Relaxed point defects in BaTi4O9 (Pmmn)

Each is one defect in a periodic cell, named by the atoms that it adds and removes. Nearby atoms may have rearranged, and its site needn't be the most stable one. Unless it was free, the lattice is the bulk crystal's, which may come from another functional.

One interstitial B atom (BBa8O72Ti32, charge +3), relaxed in r2SCAN:
113
Lattice="-7.5711 0 6.3231 7.5711 0 6.3231 0 14.571 0" pbc="T T T"
O 0.926 10.916 1.004
Ba 0.921 3.794 1.338
O -0.952 8.7 1.51
O -0.952 13.122 1.53
Ti 0.939 9.128 1.556
Ti 0.967 12.659 1.551
Ti -0.923 0.518 1.903
Ti -0.95 6.724 1.949
O 0.97 0.195 2.119
O 0.951 7.119 2.208
O -0.948 2.223 2.872
O 2.757 2.199 2.877
O -0.943 5.066 2.918
O 2.853 5.103 2.902
O -2.84 9.45 3.425
O 0.94 9.471 3.418
O 0.945 12.384 3.429
O -2.839 12.285 3.522
O -4.744 14.433 4.049
O -0.939 14.434 4.049
O -4.73 7.415 4.119
O -0.948 7.415 4.119
O 2.843 7.451 4.113
O 2.821 14.434 4.091
Ti -2.841 13.945 4.152
Ti -2.839 7.803 4.395
Ti 0.948 7.818 4.385
Ti 4.736 7.859 4.37
Ti 0.919 13.984 4.412
Ti 4.732 14.03 4.384
Ti -4.815 1.918 4.664
Ti -0.874 1.918 4.666
O -2.843 1.41 4.821
O 4.733 1.467 4.756
Ti 2.847 1.905 4.798
Ti -4.735 5.403 4.776
Ti -0.945 5.405 4.777
Ti 2.847 5.453 4.762
O -2.839 5.802 4.816
O 0.953 5.833 4.815
O 4.734 5.874 4.823
O 0.915 1.433 4.918
Ba -4.78 10.769 4.969
Ba -0.897 10.768 4.972
Ba 2.825 10.845 4.986
O 2.858 3.648 5.302
O -4.788 3.606 5.373
O -0.901 3.607 5.37
O -6.622 8.674 5.926
O -2.841 8.668 5.933
O 0.941 8.672 5.926
O 4.734 8.722 5.908
O -6.605 13.172 5.95
O 4.731 13.175 5.949
O 0.922 13.172 5.951
O -2.843 13.865 6.031
B -2.842 0.77 6.19
O -1.572 1.249 6.744
O -4.111 1.25 6.747
O 2.902 1.364 6.689
O 6.56 1.364 6.688
O -4.727 5.892 6.716
O -0.948 5.893 6.717
O 2.833 5.858 6.733
O 6.633 5.859 6.733
O -2.844 10.999 7.203
O 0.961 10.914 7.325
O 4.731 10.91 7.354
Ba 4.737 3.714 7.63
Ba -2.834 3.765 7.733
Ba 0.96 3.792 7.655
O 2.842 8.702 7.831
O -4.732 8.752 7.828
O -0.951 8.752 7.829
Ti 4.735 12.662 7.786
Ti 0.951 9.127 7.879
Ti 4.732 9.106 7.887
Ti -2.842 9.189 7.859
Ti 0.926 12.656 7.87
O -4.719 13.116 7.866
O -0.962 13.116 7.865
O 2.843 13.12 7.853
Ti -2.839 12.678 7.956
Ti 2.816 0.517 8.227
Ti 2.836 6.725 8.272
Ti -4.724 6.759 8.252
Ti -0.956 6.758 8.254
O 0.923 0.193 8.442
Ti -4.725 0.527 8.399
Ti -0.952 0.528 8.396
O 0.94 7.12 8.531
O 4.73 7.107 8.532
O -2.839 7.166 8.527
O 4.732 0.116 8.571
O -2.839 0.092 8.709
O -0.864 2.198 9.199
O 2.835 2.224 9.195
O -0.957 5.102 9.226
O 2.836 5.065 9.239
O -2.84 9.518 9.717
O 0.954 9.47 9.742
O 0.943 12.377 9.747
O -2.84 12.336 9.784
O -0.946 7.449 10.436
O -0.931 14.432 10.41
Ti 0.948 7.817 10.709
Ti 0.969 13.977 10.728
Ti -0.953 1.903 11.121
Ti -0.953 5.45 11.086
O 0.942 5.833 11.138
O 0.973 1.426 11.239
Ba -0.928 10.846 11.307
O -0.961 3.646 11.628

One interstitial B atom (BBa8O72Ti32, charge +1), loosely relaxed in r2SCAN:
113
Lattice="-7.5711 0 6.3231 7.5711 0 6.3231 0 14.571 0" pbc="T T T"
O 0.922 10.924 1.011
Ba 0.96 3.572 1.34
Ti 0.901 9.143 1.539
Ti 1.035 12.715 1.485
O -0.918 13.107 1.516
O -0.985 8.774 1.64
Ti -0.912 0.542 1.901
Ti -0.983 6.725 1.977
O 0.993 0.159 2.159
O 0.897 7.11 2.235
O -0.92 2.195 2.864
O 2.895 2.187 2.856
O 2.757 5.034 2.927
O -1.01 5.079 2.903
O -2.914 12.401 3.338
O -2.946 9.542 3.439
O 1.008 9.471 3.437
O 1.069 12.402 3.361
O -0.955 7.432 4.094
O -4.711 14.439 4.074
O -0.926 14.378 4.071
O 2.88 14.417 4.068
O 2.799 7.393 4.161
O -4.765 7.513 4.231
Ti -2.834 7.862 4.337
Ti 0.984 14.047 4.335
Ti 4.766 14.007 4.296
Ti 0.924 7.856 4.416
Ba -0.904 11.116 4.44
Ti -2.831 14.033 4.352
Ti 4.69 7.695 4.563
O 0.97 1.442 4.746
Ti -4.719 1.895 4.726
Ti -0.935 1.878 4.737
Ti 2.87 1.856 4.726
O -2.808 1.434 4.775
O 4.761 1.445 4.767
Ti -4.749 5.449 4.802
Ti -0.982 5.425 4.784
Ti 2.759 5.37 4.789
O 4.693 5.76 4.839
O -2.869 5.904 4.84
O 0.895 5.829 4.853
Ba -4.756 11.001 4.883
Ba 2.819 11.046 5.058
O -0.971 3.648 5.311
O 2.788 3.614 5.334
O -4.717 3.66 5.299
O -2.829 13.08 5.848
O -2.442 8.892 5.879
O -6.611 13.17 5.881
O 0.967 13.173 5.866
O 4.78 13.174 5.863
O -6.781 8.68 5.955
O 0.854 8.66 5.985
O 4.714 8.457 6.121
O -4.688 1.389 6.669
O -0.902 1.416 6.676
O 2.866 1.391 6.669
O 6.664 1.37 6.674
O -1.031 5.935 6.734
O 2.817 5.893 6.741
O 6.55 5.914 6.722
O -4.749 5.852 6.752
B -1.728 9.596 6.83
O -2.331 10.803 7.278
O 4.751 10.933 7.279
O 1.104 10.964 7.332
Ba -2.856 3.631 7.646
Ba 4.719 3.643 7.642
Ba 0.96 3.613 7.669
O -4.797 8.698 7.739
O 2.867 13.183 7.747
O -1.055 8.843 7.827
Ti -2.731 12.648 7.805
Ti 0.987 12.731 7.816
Ti 4.759 12.752 7.794
O -4.668 13.103 7.757
O -0.89 13.189 7.79
O 2.803 8.749 7.882
Ti 0.993 9.201 7.875
Ti 4.717 9.198 7.904
Ti -4.681 0.534 8.207
Ti -0.91 0.568 8.222
Ti 2.872 0.573 8.221
Ti -4.805 6.672 8.303
Ti -0.975 6.697 8.316
Ti 2.797 6.739 8.279
Ti -3.068 9.055 8.322
O -2.796 0.112 8.481
O 0.984 0.2 8.51
O 4.767 0.167 8.486
O 0.895 7.161 8.564
O -2.917 7.123 8.657
O 4.69 7.168 8.658
O -0.941 2.225 9.193
O 2.887 2.235 9.185
O -0.974 5.08 9.222
O 2.803 5.129 9.256
O -2.782 12.348 9.689
O 0.983 12.399 9.702
O 0.86 9.511 9.762
O -2.944 9.52 10.055
O -1.006 7.424 10.441
O -0.916 14.435 10.386
Ti 0.896 7.871 10.719
Ti 0.971 14.04 10.656
O 0.975 1.465 11.084
Ti -0.934 1.868 11.054
Ti -0.934 5.397 11.139
O 0.917 5.861 11.153
Ba -0.942 10.997 11.324
O -0.912 3.636 11.663

One interstitial B atom (BBa8O72Ti32, charge +2, atomic moments summing to 0.9 μB), loosely relaxed in r2SCAN:
113
Lattice="-7.5711 0 6.3231 7.5711 0 6.3231 0 14.571 0" pbc="T T T"
O 0.92 10.932 1.011
Ba 0.932 3.575 1.339
Ti 1.018 12.733 1.483
O -0.924 13.1 1.513
O -0.969 8.783 1.633
Ti 0.892 9.17 1.557
Ti -0.919 0.541 1.896
Ti -0.967 6.722 1.971
O 0.988 0.158 2.144
O 0.919 7.119 2.215
O 2.891 2.189 2.845
O -0.929 2.189 2.858
O -0.988 5.083 2.899
O 2.789 5.056 2.909
O -2.919 12.392 3.331
O -2.925 9.535 3.431
O 1.071 12.411 3.354
O 1.004 9.48 3.452
O -0.948 7.429 4.078
O -4.71 14.438 4.07
O -0.93 14.375 4.063
O 2.879 14.417 4.059
O 2.806 7.403 4.181
O -4.751 7.513 4.206
Ti -2.833 7.841 4.292
Ti -2.835 14.027 4.347
Ti 4.764 14.008 4.295
Ti 0.981 14.055 4.338
Ti 0.925 7.864 4.429
Ba -0.905 11.142 4.449
Ti 4.701 7.659 4.599
O 0.968 1.445 4.738
Ti -4.718 1.89 4.719
Ti -0.937 1.874 4.731
Ti 2.868 1.853 4.722
O -2.813 1.427 4.772
O 4.758 1.437 4.754
Ti -4.738 5.44 4.801
Ti -0.974 5.418 4.781
Ti 2.76 5.373 4.788
O 4.703 5.74 4.846
O 0.902 5.83 4.847
O -2.86 5.9 4.814
Ba -4.746 10.986 4.923
Ba 2.783 11.079 5.105
O -0.972 3.647 5.302
O 2.787 3.618 5.322
O -4.712 3.662 5.303
O -2.427 8.893 5.835
O -2.815 13.063 5.842
O -6.615 13.172 5.878
O 0.953 13.175 5.864
O 4.78 13.169 5.854
O -6.705 8.674 5.972
O 0.826 8.657 5.998
O 4.723 8.38 6.171
O -4.695 1.39 6.663
O -0.903 1.401 6.667
O 2.864 1.39 6.663
O 6.652 1.36 6.664
O -4.71 5.896 6.738
O -1.041 5.944 6.73
O 2.815 5.896 6.738
O 6.577 5.91 6.719
B -1.812 9.56 6.832
O -2.414 10.765 7.267
O 1.018 10.947 7.329
O 4.754 10.926 7.254
Ba -2.829 3.614 7.636
Ba 4.747 3.641 7.633
Ba 0.939 3.607 7.655
O -4.672 13.089 7.739
O 2.859 13.166 7.731
O -4.78 8.737 7.808
O -1.09 8.881 7.821
Ti -2.75 12.689 7.809
Ti 0.976 12.733 7.825
Ti 4.75 12.747 7.796
O -0.896 13.164 7.786
O 2.806 8.767 7.884
Ti 1.013 9.204 7.897
Ti 4.731 9.208 7.897
Ti -4.692 0.541 8.204
Ti -0.907 0.569 8.218
Ti 2.869 0.568 8.215
Ti -4.79 6.689 8.301
Ti -0.98 6.69 8.318
Ti 2.797 6.736 8.278
O -2.801 0.1 8.458
O 0.979 0.183 8.499
O 4.758 0.157 8.477
O 0.883 7.177 8.54
Ti -3.099 9.123 8.453
O -2.897 7.183 8.682
O 4.697 7.164 8.655
O -0.942 2.213 9.184
O 2.881 2.231 9.176
O -0.968 5.085 9.22
O 2.804 5.132 9.244
O -2.799 12.339 9.672
O 0.993 12.393 9.697
O 0.862 9.503 9.77
O -2.931 9.554 10.176
O -0.917 14.422 10.376
O -0.993 7.423 10.465
Ti 0.902 7.865 10.737
Ti 0.976 14.036 10.653
O 0.975 1.458 11.078
Ti -0.931 1.853 11.052
Ti -0.916 5.383 11.143
O 0.933 5.856 11.151
Ba -0.903 11.032 11.341
O -0.902 3.625 11.648
